Relaxed point defects in AgCuHgGeS4 (I-4)

Each is one defect in a periodic cell, named by the atoms that it adds and removes. Nearby atoms may have rearranged, and its site needn't be the most stable one. Unless it was free, the lattice is the bulk crystal's, which may come from another functional.

Hg in place of one S atom (Ag6Cu6Ge6Hg7S23, charge -2), relaxed in r2SCAN:
48
Lattice="2.816 -8.4481 -5.402 2.816 8.4481 -5.402 8.4481 -2.816 5.402" pbc="T T T"
Hg 5.591 -3.017 -8.191
Ge 8.418 -0.057 -8.06
Hg 5.595 2.851 -7.694
S 3.931 0.929 -6.777
S 4.064 -4.477 -6.651
S 7.13 -1.354 -6.747
Cu 5.279 -0.593 -5.83
Ag 8.423 -2.969 -5.289
Ag 14.01 -2.9 -5.303
Ag 2.775 -2.723 -5.314
Ag 2.916 2.761 -5.32
Cu 5.673 5.601 -5.288
Cu 5.383 -5.622 -5.201
Cu 11.304 -0.06 -5.211
Hg 6.545 1.675 -5.246
S 10.041 -1.558 -4.058
S 12.372 -4.32 -4.014
S 6.651 -4.165 -4.007
S 4.509 4.151 -3.973
S 4.332 -7.158 -3.9
S 4.435 -1.369 -3.942
Hg 8.494 0.846 -3.411
Hg 8.355 -5.717 -2.83
Ge 11.053 -2.987 -2.754
Ge 5.66 2.481 -2.658
Ge 5.737 -2.647 -2.595
Ge 11.339 2.835 -2.557
Hg 2.802 0.16 -2.472
Hg 8.319 5.537 -2.472
S 7.2 -1.441 -1.48
S 7.093 -7.42 -1.339
S 9.708 -4.121 -1.338
S 9.887 -9.653 -1.247
S 4.471 -3.825 -1.191
S 1.457 -1.641 -1.218
S 10.018 1.639 -1.245
S 6.953 3.854 -1.226
S 4.129 1.729 -1.043
Ag 6.165 -5.433 -0.131
Ag 5.624 -0.091 -0.104
Cu 8.419 -2.707 -0.045
Cu 8.461 2.707 0.008
S 7.268 1.274 1.333
S 4.016 -1.379 1.414
S 9.608 -1.358 1.391
S 9.671 -7.021 1.491
S 7.419 -4.135 1.53
Ge 8.397 -0.043 2.758

Hg in place of one S atom (Ag6Cu6Ge6Hg7S23, charge +1, atomic moments summing to 0.7 μB), relaxed in r2SCAN:
48
Lattice="2.816 -8.4481 -5.402 2.816 8.4481 -5.402 8.4481 -2.816 5.402" pbc="T T T"
Hg 5.588 -2.871 -8.141
S 7.159 -1.272 -6.765
S 4.131 -4.451 -6.718
S 4.154 1.168 -6.721
Cu 5.406 -0.407 -5.745
Cu 5.549 -5.586 -5.351
Ag 2.803 2.852 -5.357
Cu 5.598 5.652 -5.395
Ag 8.444 -2.823 -5.236
Hg 7.044 1.17 -4.319
S 12.443 -4.193 -4.072
S 10.211 -1.492 -4.099
S 4.446 4.233 -4.087
S 4.438 -7.084 -4.04
S 6.754 -4.187 -4.029
S 4.441 -1.395 -4.011
Ge 5.626 -8.463 -2.727
Hg 8.491 -5.651 -2.726
Hg 2.812 -5.6 -2.692
Ge 11.288 -2.864 -2.692
Ge 5.633 -2.78 -2.694
Ge 5.615 2.839 -2.708
Hg 2.781 0.128 -2.592
Hg 8.375 5.629 -2.606
Hg 8.737 -0.201 -2.492
S 7.048 -7.357 -1.364
S 1.376 -1.646 -1.358
S 9.918 -9.627 -1.347
S 4.262 -3.937 -1.3
S 9.86 -3.947 -1.333
S 6.964 -1.596 -1.299
S 9.893 1.716 -1.311
S 4.207 1.75 -1.271
S 6.938 4.023 -1.271
Ag 5.944 -5.458 -0.321
Cu 8.513 -8.463 -0.009
Ag 11.251 -5.567 0.004
Cu 8.397 -2.787 0.006
Ag 0.02 -0.014 -0.02
Ag 5.558 0.063 -0.003
Cu 8.401 2.858 -0.003
S 9.609 -6.987 1.327
S 3.973 -1.363 1.323
S 9.586 -1.35 1.325
S 7.291 1.361 1.306
S 7.264 -4.231 1.377
Ge 8.455 -5.618 2.685
Ge 8.432 0.007 2.694

Hg in place of one S atom (Ag6Cu6Ge6Hg7S23, charge -1, atomic moments summing to 0.7 μB), relaxed in r2SCAN:
48
Lattice="2.816 -8.4481 -5.402 2.816 8.4481 -5.402 8.4481 -2.816 5.402" pbc="T T T"
Ag 5.609 -0.086 -10.742
Hg 5.663 -3.126 -8.288
Ge 8.418 -0.079 -8.087
Hg 5.589 2.787 -7.882
S 7.083 -1.389 -6.842
S 4.09 -4.461 -6.691
S 4.024 1.048 -6.724
Cu 5.326 -0.535 -5.808
Ag 2.813 -2.727 -5.337
Cu 11.341 -0.084 -5.26
Ag 2.804 2.835 -5.315
Cu 5.643 5.572 -5.319
Cu 5.432 -5.57 -5.243
Ag 8.418 -2.73 -5.179
Hg 6.781 1.563 -5.186
S 4.386 -7.136 -3.956
S 12.423 -4.257 -3.981
S 6.713 -4.159 -4.024
S 4.444 -1.353 -3.963
S 4.616 4.008 -4.046
S 10.067 -1.402 -3.945
Hg 8.415 -5.672 -2.762
Hg 8.045 0.503 -2.85
Ge 11.143 -2.886 -2.73
Ge 5.644 -2.732 -2.651
Ge 11.295 2.799 -2.619
Hg 2.781 0.138 -2.47
Ge 5.817 2.529 -2.521
Hg 8.317 5.553 -2.503
S 7.099 -7.457 -1.358
S 9.902 -9.669 -1.268
S 9.796 -4.039 -1.327
S 4.337 -3.926 -1.279
S 1.424 -1.685 -1.264
S 7.033 -1.602 -1.337
S 9.939 1.662 -1.276
S 4.145 1.742 -1.098
S 6.925 4.013 -1.101
Ag 6.228 -5.377 -0.369
Cu 8.411 -2.793 0.011
Ag 5.582 -0.026 -0.03
Cu 8.454 2.809 0.035
S 7.281 1.314 1.335
S 9.655 -6.999 1.412
S 3.99 -1.411 1.378
S 9.588 -1.378 1.383
S 7.326 -4.203 1.489
Ge 8.397 -0.038 2.745

Hg in place of one Ge atom (Ag6Cu6Ge5Hg7S24, charge -2), loosely relaxed in r2SCAN:
48
Lattice="2.816 -8.4481 -5.402 2.816 8.4481 -5.402 8.4481 -2.816 5.402" pbc="T T T"
Hg 5.786 -2.943 -8.229
Ge 8.44 -0.043 -8.096
Hg 5.573 2.827 -7.992
S 7.083 -1.226 -6.767
S 4.199 -4.447 -6.737
S 4.148 1.126 -6.685
Cu 5.606 -0.096 -5.462
Ag 14.067 -2.799 -5.394
Cu 5.524 -5.656 -5.337
Ag 8.414 -2.761 -5.286
S 6.913 1.325 -4.326
S 4.383 4.23 -4.338
S 6.738 -4.203 -4.069
S 4.443 -1.451 -4.066
S 4.396 -7.093 -3.965
S 12.507 -4.181 -3.974
S 10.181 -1.43 -4.047
Hg 8.373 0.021 -2.872
Hg 8.466 -5.657 -2.78
Ge 5.619 -2.798 -2.712
Ge 11.284 -2.829 -2.7
Hg 5.679 2.793 -2.658
Ge 11.215 2.832 -2.73
Hg 2.864 0.087 -2.588
Hg 8.43 5.578 -2.554
S 7.033 -7.308 -1.378
S 9.881 -3.981 -1.363
S 7.019 -1.661 -1.368
S 1.303 -1.602 -1.408
S 9.84 1.666 -1.412
S 9.934 -9.568 -1.346
S 4.241 -3.912 -1.332
S 4.147 1.515 -1.086
S 7.132 4.127 -1.079
Ag 5.663 -5.583 -0.086
Cu 2.776 -2.711 -0.069
Ag 11.153 -0.011 -0.061
Cu 8.481 -8.419 -0.011
Ag 11.256 -5.623 -0.016
Cu 8.444 -2.818 -0.022
Ag 5.693 -0.073 0.068
Cu 8.569 2.843 0.064
S 9.611 -6.978 1.347
S 7.27 -4.243 1.3
S 9.588 -1.383 1.331
S 7.357 1.37 1.306
S 3.965 -1.399 1.361
Ge 8.49 0.015 2.699

Hg in place of one Ge atom (Ag6Cu6Ge5Hg7S24, charge -1, atomic moments summing to 0.9 μB), loosely relaxed in r2SCAN:
48
Lattice="2.816 -8.4481 -5.402 2.816 8.4481 -5.402 8.4481 -2.816 5.402" pbc="T T T"
Hg 5.764 -2.928 -8.219
Ge 8.44 -0.035 -8.085
Hg 5.576 2.83 -7.999
S 7.083 -1.231 -6.754
S 4.207 -4.449 -6.734
S 4.144 1.128 -6.69
Cu 5.617 -0.082 -5.466
Cu 5.521 -5.665 -5.333
Ag 8.426 -2.774 -5.304
S 6.909 1.339 -4.319
S 4.379 4.235 -4.321
S 6.744 -4.2 -4.071
S 4.447 -1.446 -4.065
S 10.177 -1.433 -4.055
S 4.392 -7.1 -3.963
S 12.499 -4.17 -3.981
Hg 8.369 0.003 -2.882
Hg 8.462 -5.661 -2.775
Ge 5.626 -2.794 -2.713
Ge 11.268 -2.829 -2.692
Hg 2.861 0.08 -2.599
Hg 5.673 2.791 -2.649
Hg 8.447 5.59 -2.574
S 7.034 -7.305 -1.368
S 9.874 -3.987 -1.357
S 1.309 -1.613 -1.395
S 7.016 -1.649 -1.361
S 9.831 1.66 -1.413
S 9.941 -9.568 -1.343
S 4.248 -3.91 -1.336
S 4.141 1.517 -1.089
S 7.151 4.128 -1.089
Ag 5.662 -5.583 -0.096
Cu 2.769 -2.726 -0.062
Ag 11.155 0.005 -0.073
Ag 11.252 -11.249 -0.004
Cu 8.489 -8.422 -0.014
Ag 11.261 -5.624 -0.02
Cu 8.44 -2.81 -0.021
Ag 5.671 -0.078 0.068
Cu 8.572 2.841 0.057
S 7.272 -4.244 1.304
S 9.602 -1.382 1.332
S 7.351 1.362 1.306
S 9.614 -6.979 1.351
S 3.961 -1.404 1.373
Ge 8.403 -5.618 2.672
Ge 8.496 0.011 2.7

Ge in place of one S atom (Ag6Cu6Ge7Hg6S23, charge -2), loosely relaxed in r2SCAN:
48
Lattice="2.816 -8.4481 -5.402 2.816 8.4481 -5.402 8.4481 -2.816 5.402" pbc="T T T"
Hg 5.527 -2.91 -8.201
Ge 8.458 -0.033 -8.086
Hg 5.607 2.802 -7.957
S 7.1 -1.284 -6.809
S 4.109 -4.478 -6.699
S 4.18 1.054 -6.714
Cu 5.598 -0.232 -5.523
Ag 2.917 2.828 -5.395
Cu 5.533 -5.594 -5.319
Ag 8.432 -2.8 -5.269
Ge 6.738 1.505 -4.496
S 12.419 -4.195 -4.1
S 10.136 -1.427 -4.084
S 4.44 -7.113 -4.009
S 6.734 -4.17 -4.029
S 4.444 -1.458 -4.037
S 4.477 4.252 -4.016
Hg 8.175 0.174 -2.98
Hg 8.459 -5.69 -2.776
Ge 11.245 -2.802 -2.764
Ge 5.683 2.744 -2.757
Hg 8.382 5.495 -2.667
Ge 5.606 -2.809 -2.643
Hg 2.89 0.08 -2.622
Ge 11.31 2.804 -2.628
S 9.878 -9.622 -1.363
S 9.881 -3.996 -1.409
S 7.013 -7.277 -1.338
S 4.287 -3.993 -1.276
S 6.981 -1.705 -1.283
S 1.438 -1.631 -1.311
S 9.964 1.635 -1.321
S 4.208 1.767 -1.25
S 6.936 3.978 -1.249
Ag 5.641 0.061 -0.098
Cu 8.485 2.81 -0.072
Cu 8.472 -8.414 0.001
Ag 11.223 -5.567 0.016
Cu 2.861 -2.796 0.041
Cu 8.523 -2.799 -0.036
Ag 5.786 -5.536 0.137
S 9.66 -1.352 1.328
S 4.044 -1.338 1.342
S 7.354 1.34 1.288
S 9.64 -7.002 1.381
S 7.437 -4.201 1.404
Ge 8.446 -0.033 2.688
Ag 8.445 -2.813 5.38

Ge in place of one S atom (Ag6Cu6Ge7Hg6S23, charge -1, atomic moments summing to 0.6 μB), loosely relaxed in r2SCAN:
48
Lattice="2.816 -8.4481 -5.402 2.816 8.4481 -5.402 8.4481 -2.816 5.402" pbc="T T T"
Hg 5.544 -2.883 -8.181
Ge 8.459 -0.032 -8.113
Hg 5.611 2.811 -8.027
S 7.148 -1.302 -6.809
S 4.114 -4.461 -6.706
S 4.171 1.083 -6.748
Cu 5.577 -0.266 -5.6
Cu 5.552 -5.591 -5.36
Cu 11.289 -0.014 -5.361
Ag 2.907 2.796 -5.365
Cu 5.653 5.652 -5.359
Ag 2.816 8.434 -5.398
Ag 8.459 -2.836 -5.261
Ag 2.816 -2.74 -5.341
Ge 6.756 1.464 -4.485
S 12.401 -4.206 -4.089
S 4.454 -7.1 -4.03
S 6.741 -4.187 -4.027
S 4.485 -1.407 -4.011
S 10.121 -1.446 -4.04
S 4.457 4.245 -4.029
Hg 8.272 0.263 -2.926
Ge 5.666 2.771 -2.754
Hg 8.479 -5.643 -2.743
Ge 11.236 -2.829 -2.742
Ge 5.651 -2.782 -2.643
Hg 2.834 0.097 -2.588
Ge 11.283 2.806 -2.644
Hg 8.381 5.58 -2.616
S 7.053 -7.336 -1.365
S 9.894 -9.622 -1.33
S 4.26 -3.957 -1.315
S 9.885 -3.986 -1.346
S 7.036 -1.678 -1.306
S 1.416 -1.638 -1.323
S 9.98 1.636 -1.28
S 4.239 1.748 -1.268
S 6.955 3.976 -1.276
Ag 5.805 -5.561 -0.105
Ag 5.649 0.024 -0.099
Cu 8.454 2.786 -0.055
Cu 8.464 -2.822 0.029
S 9.622 -1.354 1.344
S 4.029 -1.344 1.325
S 7.306 1.346 1.308
S 9.624 -6.99 1.36
S 7.322 -4.254 1.404
Ge 8.431 -0.014 2.703

Ge in place of one Ag atom (Ag5Cu6Ge7Hg6S24, charge +3), loosely relaxed in r2SCAN:
48
Lattice="2.816 -8.4481 -5.402 2.816 8.4481 -5.402 8.4481 -2.816 5.402" pbc="T T T"
Ge 5.634 0 -10.798
Ge 8.458 -0.107 -8.094
Hg 5.872 -2.998 -7.939
Hg 5.415 3.004 -7.94
S 4.182 -4.44 -6.711
S 7.079 -1.169 -6.691
S 4.218 1.148 -6.739
Cu 5.504 -5.699 -5.382
Cu 5.639 -0.002 -5.361
Ag 2.834 2.808 -5.388
Ag 8.375 -2.89 -5.317
S 4.322 -7.199 -4.152
S 12.6 -4.086 -4.163
S 4.455 -1.482 -4.102
S 10.072 -1.438 -4.115
S 6.797 1.466 -4.069
S 4.539 4.156 -4.107
S 6.683 -4.266 -4.045
Hg 3.039 0.187 -2.863
Hg 8.273 5.426 -2.827
Hg 8.442 -5.615 -2.731
Ge 5.597 -2.83 -2.696
Ge 11.269 -2.715 -2.744
Hg 8.379 -0.018 -2.71
Ge 5.66 2.805 -2.67
Ge 11.122 2.827 -2.723
S 6.988 -7.307 -1.391
S 9.968 -3.979 -1.432
S 4.196 -3.937 -1.311
S 6.981 -1.692 -1.342
S 1.235 -1.492 -1.265
S 9.88 1.619 -1.332
S 4.29 1.685 -1.268
S 10.016 -9.731 -1.223
S 6.991 3.945 -1.239
Cu 8.497 -2.843 -0.107
Cu 8.448 -8.492 -0.041
Ag 5.633 -5.626 -0.019
Ag 11.222 -5.619 -0.003
Cu 2.755 -2.678 -0.034
Ag 5.732 0.039 -0.012
Cu 8.553 2.831 0.06
S 9.525 -6.92 1.302
S 7.286 -4.208 1.281
S 9.62 -1.422 1.304
S 4.03 -1.349 1.301
S 7.364 1.366 1.381
Ge 8.567 -0.01 2.681

Ge in place of one Ag atom (Ag5Cu6Ge7Hg6S24, charge +1), loosely relaxed in r2SCAN:
48
Lattice="2.816 -8.4481 -5.402 2.816 8.4481 -5.402 8.4481 -2.816 5.402" pbc="T T T"
Ge 8.472 -0.027 -8.08
Hg 5.743 -2.902 -8.022
Hg 5.594 2.852 -8.029
S 4.159 -4.467 -6.734
S 7.079 -1.142 -6.718
S 4.181 1.149 -6.725
Cu 5.589 -5.646 -5.423
Ag 8.425 -2.817 -5.378
Cu 5.625 0.008 -5.384
Cu 11.262 -0.004 -5.387
Ag 8.452 2.814 -5.395
Cu 5.64 5.643 -5.382
S 6.763 -4.204 -4.075
S 4.471 -1.468 -4.087
S 10.11 -1.464 -4.072
S 6.797 1.447 -4.063
S 4.489 4.152 -4.094
S 4.474 -7.089 -4.047
S 12.416 -4.249 -3.981
Hg 2.89 0.061 -2.765
Hg 8.41 5.574 -2.754
Hg 8.449 -5.633 -2.714
Ge 5.627 -2.827 -2.71
Ge 11.241 -2.811 -2.678
Hg 8.434 -0.019 -2.693
Ge 5.643 2.807 -2.701
S 9.842 -9.55 -1.41
S 1.426 -1.683 -1.381
S 7 -7.289 -1.331
S 4.271 -3.976 -1.323
S 9.874 -3.964 -1.325
S 6.971 -1.656 -1.334
S 4.268 1.672 -1.327
S 9.907 1.657 -1.349
S 6.984 3.991 -1.327
Ag 11.248 -5.616 -0.014
Cu 8.422 -2.805 -0.019
Ag 5.645 0.022 0.009
Ag 11.247 -0.012 -0.003
Cu 8.481 2.857 -0.044
Ge 11.23 5.607 -0.024
S 9.619 -7.009 1.319
S 7.303 -4.272 1.325
S 3.985 -1.356 1.324
S 9.585 -1.377 1.325
S 7.31 1.403 1.29
Ge 8.444 -5.659 2.672
Ge 8.455 0.04 2.651

Ge in place of one Ag atom (Ag5Cu6Ge7Hg6S24, charge +2, atomic moments summing to 0.8 μB), relaxed in r2SCAN:
48
Lattice="2.816 -8.4481 -5.402 2.816 8.4481 -5.402 8.4481 -2.816 5.402" pbc="T T T"
Ge 8.462 -0.066 -8.088
Hg 5.805 -2.951 -7.97
Hg 5.494 2.928 -7.975
S 4.175 -4.466 -6.717
S 7.087 -1.16 -6.698
S 4.197 1.144 -6.72
Cu 5.551 -5.68 -5.377
Cu 5.638 -0.003 -5.367
Ag 2.817 2.817 -5.393
Ag 8.407 -2.861 -5.34
S 4.407 -7.131 -4.07
S 6.727 -4.223 -4.053
S 12.501 -4.182 -4.057
S 4.457 -1.474 -4.093
S 10.099 -1.454 -4.092
S 6.8 1.453 -4.062
S 4.514 4.155 -4.095
Hg 2.956 0.128 -2.816
Hg 8.346 5.513 -2.795
Hg 8.446 -5.621 -2.723
Ge 5.608 -2.822 -2.7
Ge 11.262 -2.768 -2.709
Hg 8.418 -0.018 -2.705
Ge 5.655 2.806 -2.687
Ge 11.194 2.806 -2.728
S 6.989 -7.289 -1.366
S 9.921 -3.972 -1.378
S 1.348 -1.608 -1.35
S 9.911 -9.621 -1.347
S 4.24 -3.967 -1.319
S 6.977 -1.67 -1.343
S 9.891 1.645 -1.337
S 4.281 1.682 -1.298
S 6.986 3.974 -1.291
Cu 8.457 -2.826 -0.069
Cu 8.441 -8.475 -0.035
Ag 5.634 -5.631 0.004
Ag 11.239 -5.623 -0.016
Cu 2.781 -2.751 -0.023
Ag 5.686 0.029 -0.006
Cu 8.508 2.852 0.014
Ge 11.257 5.619 -0.011
S 9.568 -6.97 1.303
S 7.298 -4.241 1.302
S 3.999 -1.355 1.306
S 9.597 -1.395 1.309
S 7.329 1.387 1.334
Ge 8.505 0.019 2.663

Ge in place of one Cu atom (Ag6Cu5Ge7Hg6S24, charge +3), loosely relaxed in r2SCAN:
48
Lattice="2.816 -8.4481 -5.402 2.816 8.4481 -5.402 8.4481 -2.816 5.402" pbc="T T T"
Hg 5.424 -3.06 -8.238
S 4.233 1.171 -6.751
S 4.125 -4.529 -6.674
S 7.038 -1.2 -6.682
Cu 5.632 -5.662 -5.387
Ge 5.624 0.009 -5.402
Ag 2.847 2.863 -5.399
Ag 8.506 -2.87 -5.345
S 4.431 -7.1 -4.073
S 6.798 -4.199 -4.074
S 12.473 -4.22 -4.118
S 10.229 -1.516 -4.092
S 4.445 -1.394 -4.086
S 6.808 1.417 -4.082
S 4.483 4.205 -4.081
Hg 3.033 -5.37 -2.904
Ge 5.639 -8.356 -2.663
Hg 8.472 -5.674 -2.719
Ge 11.272 -2.957 -2.718
Ge 5.752 -2.8 -2.699
Ge 5.536 2.817 -2.678
Hg 8.468 5.603 -2.695
Hg 8.731 -0.204 -2.519
Hg 2.559 0.211 -2.52
S 9.888 -9.633 -1.363
S 1.38 -1.688 -1.36
S 9.907 1.682 -1.358
S 6.983 3.928 -1.379
S 7.001 -7.268 -1.279
S 9.856 -3.961 -1.327
S 4.309 -3.84 -1.325
S 6.993 -1.566 -1.314
S 4.269 1.608 -1.289
Ag 5.601 -5.602 -0.052
Cu 8.477 -8.458 -0.039
Ag 11.224 -5.598 -0.033
Cu 2.813 -2.774 0.015
Cu 8.406 -2.782 -0.002
Cu 8.437 2.815 -0.024
Ag 5.569 -0.064 0.155
S 9.6 -7.016 1.305
S 7.274 -4.27 1.292
S 9.576 -1.306 1.274
S 7.278 1.371 1.306
S 3.885 -1.376 1.442
Ge 8.447 -5.62 2.649
Ge 8.398 0.003 2.685
Ag 8.466 -2.827 5.312

Ge in place of one Cu atom (Ag6Cu5Ge7Hg6S24, charge +1), relaxed in r2SCAN:
48
Lattice="2.816 -8.4481 -5.402 2.816 8.4481 -5.402 8.4481 -2.816 5.402" pbc="T T T"
Hg 5.518 -2.926 -8.245
S 7.167 -1.288 -6.962
S 4.064 1.347 -6.943
S 4.165 -4.473 -6.731
Cu 5.609 -5.605 -5.394
Ge 5.579 -0.033 -5.414
Ag 8.34 -2.8 -5.332
Ag 2.8 2.822 -5.335
S 4.484 -7.113 -4.118
S 12.419 -4.14 -4.108
S 10.054 -1.441 -4.148
S 4.503 4.164 -4.086
S 6.765 -4.203 -4.024
S 6.904 1.521 -3.892
S 4.301 -1.603 -3.836
Hg 2.93 -5.506 -2.851
Ge 5.711 -8.461 -2.806
Ge 11.203 -2.805 -2.785
Hg 8.481 -5.653 -2.71
Ge 11.279 2.801 -2.697
Hg 8.461 5.597 -2.701
Ge 5.64 -2.898 -2.592
Hg 8.564 -0.088 -2.566
Ge 5.629 2.881 -2.631
Hg 2.709 0.088 -2.543
S 9.885 -9.604 -1.354
S 7.004 -7.306 -1.376
S 9.895 -3.942 -1.359
S 1.365 -1.7 -1.287
S 6.998 -1.674 -1.288
S 4.272 1.698 -1.293
S 9.906 1.681 -1.304
S 6.973 4.047 -1.276
S 4.287 -4.06 -1.235
Ag 11.237 -5.61 -0.068
Cu 8.434 -8.452 -0.039
Ag 5.704 -5.693 0.012
Cu 2.847 -2.83 0.01
Cu 8.457 -2.825 0.019
Ag 5.672 0.051 -0.009
Cu 8.441 2.858 -0.02
S 9.581 -6.999 1.292
S 7.315 -4.28 1.346
S 4.055 -1.376 1.261
S 9.599 -1.367 1.347
S 7.324 1.385 1.318
Ge 8.43 0.003 2.698
Ag 8.445 -2.798 5.347

Ge in place of one Cu atom (Ag6Cu5Ge7Hg6S24, charge +2, atomic moments summing to 0.7 μB), relaxed in r2SCAN:
48
Lattice="2.816 -8.4481 -5.402 2.816 8.4481 -5.402 8.4481 -2.816 5.402" pbc="T T T"
Hg 5.469 -2.991 -8.232
S 4.143 1.265 -6.892
S 7.082 -1.238 -6.826
S 4.145 -4.501 -6.694
Cu 5.625 -5.639 -5.39
Ag 8.398 -2.826 -5.361
Ge 5.596 0.015 -5.405
Ag 2.842 2.83 -5.398
S 4.458 -7.108 -4.097
S 12.449 -4.181 -4.118
S 10.128 -1.485 -4.133
S 4.485 4.183 -4.077
S 6.783 -4.205 -4.045
S 4.388 -1.5 -3.952
S 6.873 1.477 -3.958
Hg 2.976 -5.435 -2.883
Ge 11.229 -2.885 -2.763
Ge 5.666 -8.409 -2.727
Hg 8.475 -5.666 -2.712
Hg 8.467 5.593 -2.7
Ge 5.697 -2.854 -2.638
Ge 5.584 2.851 -2.647
Hg 8.646 -0.144 -2.547
Hg 2.643 0.141 -2.542
S 9.887 -9.621 -1.362
S 6.996 -7.286 -1.326
S 4.293 -3.955 -1.274
S 9.878 -3.955 -1.343
S 1.379 -1.698 -1.328
S 6.997 -1.62 -1.296
S 4.273 1.65 -1.287
S 9.904 1.683 -1.331
S 6.978 3.991 -1.317
Cu 8.451 -8.463 -0.046
Ag 5.652 -5.649 -0.001
Ag 11.238 -5.594 -0.033
Cu 2.827 -2.805 0.02
Cu 8.442 -2.794 0.005
Cu 8.44 2.837 -0.015
Ag 5.621 -0.011 0.084
S 9.584 -7.012 1.291
S 7.305 -4.269 1.316
S 9.6 -1.329 1.308
S 7.306 1.376 1.316
S 3.964 -1.377 1.359
Ge 8.455 -5.635 2.674
Ge 8.422 0.001 2.694
Ag 8.458 -2.813 5.323

Ge in place of one Hg atom (Ag6Cu6Ge7Hg5S24, charge +2), relaxed in r2SCAN:
48
Lattice="2.816 -8.4481 -5.402 2.816 8.4481 -5.402 8.4481 -2.816 5.402" pbc="T T T"
Hg 5.635 -2.834 -8.096
Ge 8.456 -0.008 -8.033
S 4.152 -4.466 -6.759
S 4.342 1.312 -6.823
S 7.069 -1.147 -6.71
Ag 2.852 -8.371 -5.397
Cu 5.577 -5.617 -5.396
Ag 8.444 -2.816 -5.396
Cu 5.641 0.071 -5.407
Ag 2.841 2.779 -5.423
Ag 8.377 2.827 -5.41
Cu 5.593 5.593 -5.429
S 6.802 -4.214 -4.071
S 12.469 -4.157 -4.088
S 4.452 -1.44 -4.118
S 10.109 -1.418 -4.073
S 4.362 -6.933 -3.956
S 6.784 1.451 -4
S 4.463 4.162 -4.05
Ge 5.616 -2.831 -2.791
Ge 11.3 -2.789 -2.769
Ge 2.835 -5.641 -2.7
Hg 8.53 -5.617 -2.685
Hg 2.818 0.043 -2.709
Hg 8.408 -0.042 -2.671
Ge 5.608 2.821 -2.655
Hg 8.443 5.595 -2.739
Ge 11.271 2.787 -2.641
S 9.901 -9.635 -1.418
S 4.108 -4.101 -1.444
S 7.023 -7.261 -1.307
S 9.987 -3.902 -1.318
S 6.904 -1.74 -1.316
S 1.367 -1.636 -1.333
S 9.898 1.633 -1.31
S 4.239 1.655 -1.285
S 7.005 3.996 -1.327
Cu 8.517 -8.461 -0.03
Ag 11.221 -5.664 0.028
Cu 8.416 -2.847 -0.024
Ag 5.642 -0.011 0.028
Cu 8.466 2.843 -0.011
S 7.349 -4.373 1.288
S 9.597 -1.384 1.278
S 3.897 -1.332 1.304
S 7.305 1.383 1.298
S 9.758 -7.181 1.44
Ge 8.462 0.002 2.648

Ge in place of one Hg atom (Ag6Cu6Ge7Hg5S24, charge +1, atomic moments summing to 0.8 μB), relaxed in r2SCAN:
48
Lattice="2.816 -8.4481 -5.402 2.816 8.4481 -5.402 8.4481 -2.816 5.402" pbc="T T T"
Hg 5.636 -2.83 -8.092
Ge 8.475 -0.035 -8.071
S 4.261 1.221 -6.787
S 4.169 -4.474 -6.737
S 7.081 -1.159 -6.723
Ag 2.832 -8.389 -5.374
Cu 5.609 -5.626 -5.391
Ag 2.798 -2.845 -5.361
Ag 8.449 -2.816 -5.388
Cu 5.643 0.05 -5.409
Ag 2.836 2.795 -5.437
Ag 8.383 2.823 -5.435
Cu 5.591 5.605 -5.433
S 6.799 -4.199 -4.061
S 12.445 -4.173 -4.07
S 4.472 -1.44 -4.1
S 10.118 -1.443 -4.069
S 4.465 4.165 -4.066
S 4.481 -7.058 -4.017
S 6.793 1.451 -4.029
Ge 2.831 -5.645 -2.757
Hg 8.49 -5.633 -2.684
Ge 5.626 -2.818 -2.746
Ge 11.283 -2.81 -2.726
Hg 2.82 0.026 -2.709
Hg 8.445 -0.022 -2.682
Ge 5.622 2.82 -2.681
Ge 11.241 2.822 -2.672
S 9.901 -9.622 -1.376
S 4.18 -4.021 -1.413
S 7.008 -7.289 -1.315
S 9.944 -3.947 -1.318
S 6.957 -1.69 -1.33
S 1.35 -1.629 -1.34
S 4.257 1.659 -1.313
S 9.888 1.662 -1.314
S 6.995 3.986 -1.33
Cu 8.493 -8.451 -0.01
Cu 8.431 -2.829 -0.015
Ag 5.639 0.001 0.019
Cu 8.447 2.842 0.001
S 7.297 -4.314 1.295
S 3.948 -1.376 1.308
S 9.599 -1.37 1.303
S 7.302 1.373 1.321
S 9.629 -7.047 1.394
Hg 5.632 -2.845 2.656
Ge 8.455 -0.001 2.679
